Relaxed crystal structures

CoNiBeSi2 (P3m1), relaxed in r2SCAN:
{"group": "P3m1", "cell": {"a": 3.732, "c": 4.569}, "sites": [["Be", "1a", 0, 0, 0], ["Co", "1b", "1/3", "2/3", 0.1301], ["Ni", "1c", "2/3", "1/3", 0.817], ["Si", "1b", "1/3", "2/3", 0.626], ["Si", "1c", "2/3", "1/3", 0.3169]]}

FeNiBeSi2 (P3m1), relaxed in r2SCAN:
{"group": "P3m1", "cell": {"a": 3.754, "c": 4.616}, "sites": [["Be", "1a", 0, 0, 0], ["Fe", "1b", "1/3", "2/3", 0.1612], ["Ni", "1c", "2/3", "1/3", 0.8477], ["Si", "1b", "1/3", "2/3", 0.6577], ["Si", "1c", "2/3", "1/3", 0.3486]]}

Co2NiBeSi4 (R-3m), relaxed in r2SCAN:
{"group": "R-3m", "cell": {"a": 3.729, "c": 23.155}, "sites": [["Be", "3a", 0, 0, 0], ["Ni", "3b", 0, 0, 0.5], ["Co", "6c", 0, 0, 0.3012], ["Si", "6c", 0, 0, 0.3997], ["Si", "6c", 0, 0, 0.2034]]}

CoNi2Be2Si2 (R-3m), relaxed in PBEsol:
{"group": "R-3m", "cell": {"a": 3.719, "c": 18.109}, "sites": [["Co", "3a", 0, 0, 0], ["Si", "6c", 0, 0, 0.1261], ["Ni", "6c", 0, 0, 0.2524], ["Be", "6c", 0, 0, 0.3742]]}

CoNi2Be2Si2 (R-3m), relaxed in r2SCAN:
{"group": "R-3m", "cell": {"a": 3.723, "c": 18.129}, "sites": [["Co", "3a", 0, 0, 0], ["Si", "6c", 0, 0, 0.1262], ["Ni", "6c", 0, 0, 0.2521], ["Be", "6c", 0, 0, 0.3739]]}
